Relaxed structures from a DFT study of interstitial W at the Frank partial of interstitial type in Si (Fd-3m)

They can include metastable forms and reference structures, such as a clean host or a free molecule. Learned potentials proposed many of the starting structures, and made any amorphous part.

The defect in the dipole's cell (Si624W, charge +2), relaxed in r2SCAN:
625
Lattice="20.0514 -20.3168 -0.0005 20.2121 20.3168 -0.0013 0 0 15.3992" pbc="T T T"
Si 25.366 -12.43 0.018
Si 25.375 -10.092 0.047
Si 18.657 -9.763 0.021
Si 14.161 -9.107 0.011
Si 20.903 -9.036 0.035
Si 14.161 -6.728 0.046
Si 29.955 -4.359 0.042
Si 25.615 6.803 0.039
Si 18.819 9.018 0.035
Si 25.607 9.199 -0.001
Si 21.067 9.769 0.014
Si 14.326 12.403 0.028
Si 16.604 12.966 -0.002
Si 27.665 -9.586 0.086
Si 27.653 -7.214 0.085
Si 20.916 -6.691 0.068
Si 29.939 -6.712 0.061
Si 23.192 -6.041 0.08
Si 16.396 -5.878 0.065
Si 23.221 -3.677 0.108
Si 16.406 -3.504 0.111
Si 25.504 -3.028 0.112
Si 11.812 -2.8 0.12
Si 18.685 -2.735 0.112
Si 21.104 2.748 0.116
Si 23.401 3.522 0.112
Si 16.49 3.597 0.128
Si 23.385 5.91 0.059
Si 16.529 5.974 0.091
Si 9.795 6.529 0.124
Si 18.809 6.664 0.07
Si 12.068 7.099 0.107
Si 12.06 9.475 0.083
Si 14.335 10.049 0.056
Si 25.41 -0.623 0.208
Si 18.738 -0.364 0.171
Si 21.014 0.375 0.154
Si 14.2 2.883 0.159
Si 28.174 3.168 0.185
Si 9.775 4.135 0.173
Si 27.721 -0.556 0.324
Si 14.197 0.468 0.271
Si 11.929 -0.295 0.425
Si 29.239 1.148 1.053
Si 8.273 -1.335 1.469
Si 5.983 -1.134 1.597
Si 5.937 1.128 1.664
Si 3.822 1.947 1.75
Si 22.026 18.35 1.741
Si 19.703 -19.147 1.766
Si 6.374 -4.746 1.846
Si 8.499 -3.624 1.846
Si 35.572 -1.889 1.815
Si 33.525 1.171 1.753
Si 37.769 1.985 1.753
Si 22.107 16.01 1.84
Si 19.87 19.157 1.77
Si 24.122 -16.072 1.88
Si 17.566 -15.989 1.858
Si 19.762 -15.208 1.869
Si 26.452 -13.276 1.945
Si 13.156 -13.063 1.899
Si 19.761 -12.879 1.907
Si 15.332 -12.156 1.908
Si 21.996 -12.168 1.923
Si 15.315 -9.811 1.938
Si 10.833 -9.512 1.902
Si 10.869 -7.143 1.895
Si 33.278 -4.694 1.922
Si 35.571 -4.217 1.88
Si 33.387 -1.089 1.86
Si 31.301 4.037 1.948
Si 6.371 4.718 1.905
Si 33.444 4.949 1.883
Si 28.878 7.322 1.9
Si 22.221 9.03 1.942
Si 28.899 9.683 1.899
Si 24.444 9.899 1.923
Si 17.701 12.157 1.92
Si 24.435 12.258 1.888
Si 19.936 12.884 1.898
Si 26.612 13.248 1.871
Si 19.911 15.218 1.859
Si 28.754 -10.486 2.017
Si 22.01 -9.837 1.959
Si 24.287 -9.239 1.977
Si 17.538 -8.99 1.952
Si 31.012 -7.577 2.008
Si 24.296 -6.886 2.003
Si 17.543 -6.634 1.988
Si 26.579 -6.309 2.022
Si 12.998 -6 1.975
Si 19.802 -5.882 1.999
Si 26.621 -3.921 2.028
Si 12.983 -3.574 2.037
Si 19.833 -3.518 2.033
Si 22.123 -2.81 2.037
Si 15.249 -2.727 2.045
Si 24.607 2.756 2.03
Si 19.936 3.525 2.033
Si 19.958 5.891 1.996
Si 26.775 6.112 1.983
Si 13.137 6.179 2.037
Si 22.223 6.665 1.978
Si 15.416 6.815 2.013
Si 8.712 7.455 2.034
Si 15.426 9.182 1.98
Si 17.7 9.817 1.957
Si 10.98 10.374 2.011
Si 13.238 13.275 1.952
Si 28.974 -3.6 2.065
Si 22.142 -0.423 2.084
Si 24.407 0.342 2.102
Si 17.6 0.422 2.107
Si 17.64 2.797 2.055
Si 10.812 3.137 2.133
Si 26.884 3.698 2.078
Si 13.098 3.777 2.075
Si 28.931 -1.299 2.182
Si 15.329 -0.337 2.168
Si 31.375 1.777 2.3
Si 10.88 0.705 2.427
Si 8.815 -0.073 3.333
Si 4.994 -1.915 3.545
W 29.786 0.476 3.587
Si 7.14 1.588 3.583
Si 34.657 1.973 3.62
Si 20.722 -18.346 3.697
Si 31.943 -1.344 3.705
Si 2.83 -1.16 3.655
Si 36.733 -1.135 3.679
Si 2.81 1.153 3.675
Si 36.796 1.183 3.683
Si 18.831 18.356 3.69
Si 20.832 -16.006 3.79
Si 23.053 -15.279 3.809
Si 16.509 -15.203 3.799
Si 23.085 -12.966 3.847
Si 16.463 -12.879 3.831
Si 18.672 -12.091 3.84
Si 11.995 -10.129 3.836
Si 7.577 -7.653 3.807
Si 9.717 -6.505 3.813
Si 5.167 -4.202 3.761
Si 9.73 -4.12 3.796
Si 32.21 -3.736 3.823
Si 7.454 3.869 3.827
Si 34.559 4.276 3.802
Si 30.04 6.805 3.847
Si 32.192 7.848 3.826
Si 27.753 10.305 3.832
Si 21.053 12.113 3.825
Si 23.264 12.927 3.81
Si 16.605 12.966 3.839
Si 23.211 15.25 3.77
Si 16.605 15.288 3.798
Si 18.829 16.01 3.779
Si 25.368 -12.427 3.871
Si 25.379 -10.088 3.903
Si 18.667 -9.753 3.875
Si 27.669 -9.582 3.941
Si 14.158 -9.106 3.867
Si 20.913 -9.026 3.889
Si 14.16 -6.727 3.9
Si 20.926 -6.679 3.921
Si 23.204 -6.025 3.932
Si 16.396 -5.877 3.918
Si 28.282 2.874 3.862
Si 23.401 3.52 3.936
Si 30.07 4.493 3.87
Si 23.386 5.911 3.903
Si 16.528 5.973 3.94
Si 18.809 6.664 3.918
Si 25.608 6.825 3.896
Si 18.819 9.018 3.883
Si 25.603 9.214 3.861
Si 12.06 9.476 3.939
Si 21.067 9.769 3.863
Si 14.337 10.046 3.902
Si 14.328 12.398 3.866
Si 27.661 -7.208 3.951
Si 29.949 -6.72 3.976
Si 29.982 -4.376 4.027
Si 23.235 -3.658 3.958
Si 16.406 -3.503 3.963
Si 25.53 -3.026 3.971
Si 11.811 -2.8 3.972
Si 18.687 -2.734 3.964
Si 25.382 -0.626 4.048
Si 18.743 -0.363 4.024
Si 21.023 0.376 4.012
Si 21.105 2.749 3.955
Si 14.199 2.882 4.008
Si 16.489 3.597 3.978
Si 9.774 4.135 4.025
Si 9.795 6.529 3.975
Si 12.068 7.1 3.959
Si 14.194 0.467 4.121
Si 27.615 -0.058 4.186
Si 11.925 -0.295 4.277
Si 8.269 -1.333 5.322
Si 31.397 1.552 5.29
Si 5.978 -1.133 5.449
Si 33.522 -1.085 5.462
Si 5.932 1.128 5.514
Si 33.651 1.19 5.512
Si 19.718 -19.148 5.628
Si 35.667 -1.907 5.582
Si 3.816 1.947 5.602
Si 37.79 1.989 5.623
Si 22.024 18.35 5.588
Si 19.867 19.156 5.608
Si 24.122 -16.072 5.731
Si 17.583 -15.984 5.717
Si 19.776 -15.202 5.725
Si 13.136 -13.116 5.745
Si 6.371 -4.742 5.699
Si 33.293 -4.698 5.721
Si 35.589 -4.227 5.72
Si 8.496 -3.622 5.698
Si 31.27 3.829 5.742
Si 33.379 4.885 5.728
Si 24.432 12.263 5.744
Si 19.938 12.883 5.747
Si 26.609 13.252 5.726
Si 19.914 15.216 5.706
Si 22.109 16.01 5.689
Si 26.454 -13.275 5.796
Si 19.773 -12.871 5.761
Si 15.313 -12.179 5.759
Si 22.007 -12.156 5.776
Si 15.307 -9.829 5.789
Si 22.024 -9.822 5.811
Si 10.826 -9.518 5.761
Si 24.301 -9.212 5.829
Si 17.533 -8.997 5.804
Si 10.867 -7.147 5.752
Si 17.542 -6.639 5.839
Si 12.995 -6.003 5.829
Si 24.596 2.735 5.842
Si 26.905 3.563 5.766
Si 6.371 4.719 5.756
Si 19.957 5.89 5.844
Si 26.787 6.034 5.79
Si 22.222 6.662 5.824
Si 28.85 7.314 5.776
Si 22.219 9.029 5.791
Si 15.428 9.18 5.827
Si 28.892 9.679 5.771
Si 17.702 9.815 5.804
Si 24.439 9.906 5.78
Si 17.703 12.156 5.764
Si 13.248 13.272 5.783
Si 28.758 -10.485 5.871
Si 31.024 -7.59 5.887
Si 24.32 -6.852 5.856
Si 26.604 -6.257 5.873
Si 19.803 -5.881 5.85
Si 26.652 -3.853 5.905
Si 12.982 -3.575 5.889
Si 19.836 -3.519 5.884
Si 28.946 -3.277 5.929
Si 22.127 -2.804 5.89
Si 15.247 -2.729 5.895
Si 22.16 -0.424 5.94
Si 17.642 2.797 5.902
Si 19.938 3.525 5.877
Si 13.1 3.775 5.925
Si 13.139 6.175 5.887
Si 15.417 6.814 5.862
Si 8.713 7.456 5.886
Si 10.986 10.365 5.877
Si 15.328 -0.338 6.017
Si 24.434 0.332 5.991
Si 17.598 0.422 5.955
Si 10.813 3.136 5.983
Si 28.989 -0.845 6.076
Si 10.877 0.705 6.279
Si 8.81 -0.071 7.185
Si 30.89 0.23 7.155
Si 4.986 -1.911 7.397
Si 7.132 1.588 7.435
Si 32.471 -1.532 7.476
Si 2.821 -1.16 7.507
Si 36.73 -1.136 7.508
Si 2.813 1.153 7.532
Si 36.769 1.182 7.536
Si 34.624 1.969 7.456
Si 18.83 18.359 7.531
Si 20.727 -18.347 7.56
Si 20.84 -16.005 7.644
Si 16.498 -15.207 7.646
Si 5.163 -4.198 7.613
Si 9.727 -4.12 7.648
Si 34.543 4.27 7.639
Si 16.619 15.28 7.642
Si 23.208 15.253 7.623
Si 18.835 16.013 7.626
Si 23.059 -15.275 7.66
Si 23.092 -12.962 7.697
Si 16.459 -12.884 7.678
Si 25.374 -12.417 7.721
Si 18.67 -12.089 7.689
Si 11.977 -10.182 7.683
Si 18.671 -9.749 7.724
Si 14.141 -9.134 7.715
Si 20.919 -9.013 7.738
Si 7.571 -7.651 7.663
Si 14.152 -6.747 7.749
Si 9.713 -6.505 7.665
Si 32.244 -3.85 7.662
Si 7.453 3.867 7.677
Si 30.008 4.249 7.667
Si 23.383 5.901 7.747
Si 30.011 6.636 7.674
Si 25.618 6.776 7.717
Si 32.151 7.774 7.666
Si 18.82 9.017 7.733
Si 25.607 9.183 7.697
Si 21.068 9.766 7.714
Si 14.339 10.046 7.748
Si 27.742 10.307 7.69
Si 21.052 12.111 7.676
Si 14.335 12.399 7.706
Si 23.26 12.931 7.663
Si 16.612 12.959 7.686
Si 25.387 -10.075 7.751
Si 27.677 -9.563 7.789
Si 27.67 -7.183 7.797
Si 20.942 -6.663 7.77
Si 29.942 -6.628 7.803
Si 23.222 -5.988 7.781
Si 16.389 -5.887 7.767
Si 29.95 -4.237 7.838
Si 23.27 -3.611 7.81
Si 16.402 -3.51 7.811
Si 25.561 -2.918 7.823
Si 11.81 -2.801 7.823
Si 18.683 -2.737 7.812
Si 21.106 2.746 7.798
Si 27.976 2.836 7.768
Si 23.404 3.514 7.771
Si 16.494 3.596 7.828
Si 16.531 5.972 7.79
Si 9.796 6.526 7.825
Si 18.812 6.663 7.769
Si 12.071 7.089 7.811
Si 12.067 9.461 7.791
Si 25.613 -0.494 7.904
Si 18.739 -0.366 7.869
Si 27.906 0.279 7.948
Si 21.018 0.373 7.855
Si 14.202 2.881 7.859
Si 9.774 4.133 7.874
Si 14.195 0.466 7.971
Si 11.927 -0.297 8.126
Si 8.261 -1.333 9.172
Si 31.342 1.417 9.213
Si 5.97 -1.133 9.303
Si 33.666 -1.086 9.42
Si 5.928 1.128 9.371
Si 33.629 1.184 9.359
Si 22.011 18.354 9.442
Si 19.7 -19.149 9.483
Si 8.493 -3.62 9.548
Si 35.773 -1.933 9.464
Si 3.811 1.946 9.461
Si 37.766 1.982 9.478
Si 22.106 16.014 9.541
Si 19.849 19.156 9.465
Si 24.123 -16.074 9.582
Si 17.575 -15.99 9.561
Si 19.77 -15.206 9.572
Si 26.454 -13.275 9.644
Si 13.11 -13.159 9.586
Si 19.771 -12.874 9.608
Si 15.293 -12.203 9.602
Si 22.005 -12.156 9.624
Si 15.297 -9.848 9.635
Si 10.824 -9.535 9.603
Si 10.867 -7.159 9.596
Si 6.366 -4.738 9.55
Si 33.32 -4.73 9.587
Si 35.611 -4.245 9.571
Si 31.22 3.721 9.57
Si 6.372 4.719 9.605
Si 33.339 4.832 9.564
Si 28.859 7.263 9.604
Si 22.22 9.024 9.642
Si 28.899 9.643 9.603
Si 24.444 9.889 9.621
Si 17.704 12.155 9.616
Si 24.432 12.252 9.589
Si 19.937 12.884 9.597
Si 13.258 13.251 9.635
Si 26.602 13.258 9.576
Si 19.913 15.218 9.558
Si 28.758 -10.484 9.714
Si 22.025 -9.821 9.658
Si 24.301 -9.208 9.675
Si 17.524 -9.007 9.65
Si 31.022 -7.573 9.698
Si 24.32 -6.846 9.702
Si 17.538 -6.647 9.686
Si 26.602 -6.244 9.718
Si 12.994 -6.01 9.676
Si 19.8 -5.883 9.696
Si 26.638 -3.837 9.738
Si 12.982 -3.58 9.736
Si 19.834 -3.52 9.73
Si 22.123 -2.8 9.734
Si 15.247 -2.731 9.744
Si 24.533 2.735 9.721
Si 19.951 3.523 9.731
Si 26.793 3.593 9.702
Si 19.961 5.888 9.696
Si 26.765 6.048 9.659
Si 13.142 6.17 9.737
Si 22.228 6.656 9.676
Si 15.418 6.815 9.711
Si 8.713 7.457 9.733
Si 15.43 9.182 9.676
Si 17.703 9.815 9.655
Si 10.983 10.375 9.706
Si 28.917 -3.207 9.768
Si 22.166 -0.422 9.772
Si 24.439 0.333 9.794
Si 17.601 0.421 9.804
Si 17.649 2.796 9.754
Si 10.814 3.135 9.832
Si 13.102 3.772 9.775
Si 15.33 -0.34 9.867
Si 28.845 -0.751 9.994
Si 10.881 0.704 10.126
Si 8.816 -0.072 11.03
Si 30.809 0.121 11.052
Si 4.973 -1.909 11.25
Si 32.46 -1.56 11.344
Si 7.143 1.589 11.282
Si 34.575 1.959 11.332
Si 20.702 -18.351 11.42
Si 2.805 -1.159 11.364
Si 36.745 -1.137 11.411
Si 2.794 1.153 11.388
Si 36.733 1.181 11.393
Si 18.841 18.359 11.411
Si 20.832 -16.01 11.493
Si 23.053 -15.28 11.508
Si 16.488 -15.215 11.487
Si 23.085 -12.967 11.545
Si 16.453 -12.892 11.521
Si 18.664 -12.096 11.534
Si 11.976 -10.188 11.527
Si 7.574 -7.658 11.5
Si 9.714 -6.507 11.507
Si 5.159 -4.195 11.464
Si 9.729 -4.121 11.493
Si 32.244 -3.875 11.508
Si 7.455 3.868 11.526
Si 29.993 4.217 11.51
Si 34.529 4.262 11.479
Si 30.015 6.615 11.515
Si 32.149 7.766 11.508
Si 27.748 10.297 11.521
Si 21.05 12.113 11.528
Si 23.26 12.928 11.509
Si 16.614 12.956 11.542
Si 16.623 15.275 11.503
Si 23.205 15.252 11.472
Si 18.837 16.013 11.482
Si 25.369 -12.424 11.567
Si 25.38 -10.084 11.596
Si 18.665 -9.757 11.57
Si 27.67 -9.574 11.632
Si 14.139 -9.138 11.56
Si 20.912 -9.021 11.584
Si 27.66 -7.198 11.634
Si 14.152 -6.749 11.596
Si 20.932 -6.672 11.616
Si 29.939 -6.665 11.617
Si 23.21 -6.001 11.628
Si 16.389 -5.889 11.614
Si 29.951 -4.292 11.616
Si 27.951 2.806 11.647
Si 23.383 5.903 11.61
Si 16.531 5.975 11.64
Si 18.812 6.664 11.619
Si 25.615 6.788 11.589
Si 18.819 9.019 11.585
Si 25.606 9.189 11.552
Si 12.064 9.468 11.628
Si 21.067 9.767 11.564
Si 14.34 10.041 11.6
Si 14.338 12.391 11.565
Si 23.25 -3.626 11.655
Si 16.403 -3.511 11.66
Si 25.533 -2.939 11.666
Si 11.811 -2.801 11.67
Si 18.683 -2.738 11.66
Si 25.508 -0.514 11.748
Si 18.745 -0.366 11.716
Si 21.027 0.37 11.7
Si 21.107 2.745 11.667
Si 14.204 2.881 11.708
Si 23.402 3.517 11.662
Si 16.495 3.598 11.677
Si 9.775 4.134 11.723
Si 9.797 6.528 11.672
Si 12.07 7.094 11.654
Si 27.749 0.231 11.825
Si 14.197 0.467 11.82
Si 11.929 -0.296 11.974
Si 8.269 -1.335 13.016
Si 5.979 -1.133 13.146
Si 31.262 1.404 13.071
Si 5.938 1.128 13.214
Si 33.552 1.183 13.236
Si 19.665 -19.149 13.344
Si 35.713 -1.924 13.343
Si 33.589 -1.085 13.322
Si 3.823 1.947 13.3
Si 37.718 1.976 13.346
Si 22.004 18.354 13.307
Si 19.84 19.156 13.346
Si 24.122 -16.072 13.43
Si 17.563 -15.995 13.409
Si 19.76 -15.213 13.419
Si 13.116 -13.15 13.429
Si 15.298 -12.201 13.446
Si 10.828 -9.525 13.446
Si 10.868 -7.152 13.44
Si 6.37 -4.742 13.394
Si 33.311 -4.733 13.444
Si 35.6 -4.241 13.423
Si 8.496 -3.623 13.394
Si 31.223 3.731 13.419
Si 33.341 4.838 13.402
Si 28.875 7.282 13.444
Si 28.9 9.656 13.442
Si 24.433 12.257 13.436
Si 26.608 13.252 13.418
Si 19.909 15.22 13.416
Si 22.104 16.012 13.394
Si 26.452 -13.277 13.492
Si 19.759 -12.883 13.456
Si 21.994 -12.169 13.471
Si 15.298 -9.845 13.481
Si 22.01 -9.837 13.506
Si 24.285 -9.234 13.522
Si 17.524 -9.007 13.497
Si 31.02 -7.589 13.531
Si 24.294 -6.88 13.547
Si 17.536 -6.648 13.534
Si 12.996 -6.006 13.522
Si 19.797 -5.888 13.545
Si 28.893 -3.382 13.536
Si 6.371 4.718 13.454
Si 19.959 5.89 13.547
Si 26.783 6.055 13.522
Si 22.224 6.662 13.53
Si 22.22 9.028 13.492
Si 15.427 9.184 13.531
Si 17.701 9.817 13.508
Si 24.442 9.898 13.471
Si 10.982 10.365 13.549
Si 17.7 12.158 13.475
Si 19.935 12.886 13.451
Si 13.252 13.247 13.489
Si 28.754 -10.487 13.562
Si 26.573 -6.297 13.561
Si 26.6 -3.91 13.566
Si 12.983 -3.577 13.584
Si 19.83 -3.524 13.581
Si 22.118 -2.81 13.587
Si 15.249 -2.729 13.592
Si 22.147 -0.427 13.635
Si 24.575 2.732 13.607
Si 17.644 2.797 13.606
Si 19.941 3.524 13.586
Si 26.862 3.598 13.601
Si 13.101 3.776 13.623
Si 13.139 6.177 13.586
Si 15.417 6.817 13.563
Si 8.711 7.454 13.581
Si 28.741 -1.019 13.675
Si 15.331 -0.339 13.715
Si 24.413 0.324 13.659
Si 17.602 0.421 13.652
Si 10.814 3.136 13.681
Si 10.881 0.705 13.975
Si 30.532 0.013 14.772
Si 8.816 -0.074 14.879
Si 4.994 -1.915 15.095
Si 7.143 1.588 15.132
Si 20.727 -18.349 15.248
Si 32.321 -1.522 15.237
Si 2.831 -1.16 15.208
Si 2.815 1.152 15.225
Si 34.486 1.971 15.215
Si 20.831 -16.008 15.34
Si 16.485 -15.216 15.335
Si 7.577 -7.655 15.347
Si 5.166 -4.202 15.312
Si 9.73 -4.121 15.342
Si 36.674 -1.135 15.296
Si 36.661 1.185 15.263
Si 34.52 4.277 15.329
Si 23.21 15.25 15.321
Si 18.822 16.018 15.336
Si 18.791 18.367 15.279
Si 23.052 -15.28 15.357
Si 23.082 -12.969 15.394
Si 16.447 -12.89 15.372
Si 18.658 -12.102 15.384
Si 12.001 -10.128 15.376
Si 9.717 -6.506 15.356
Si 32.23 -3.862 15.361
Si 7.454 3.869 15.375
Si 30.137 4.454 15.377
Si 30.089 6.778 15.366
Si 32.213 7.851 15.361
Si 27.751 10.302 15.367
Si 21.053 12.112 15.377
Si 23.263 12.928 15.359
Si 16.605 15.289 15.363
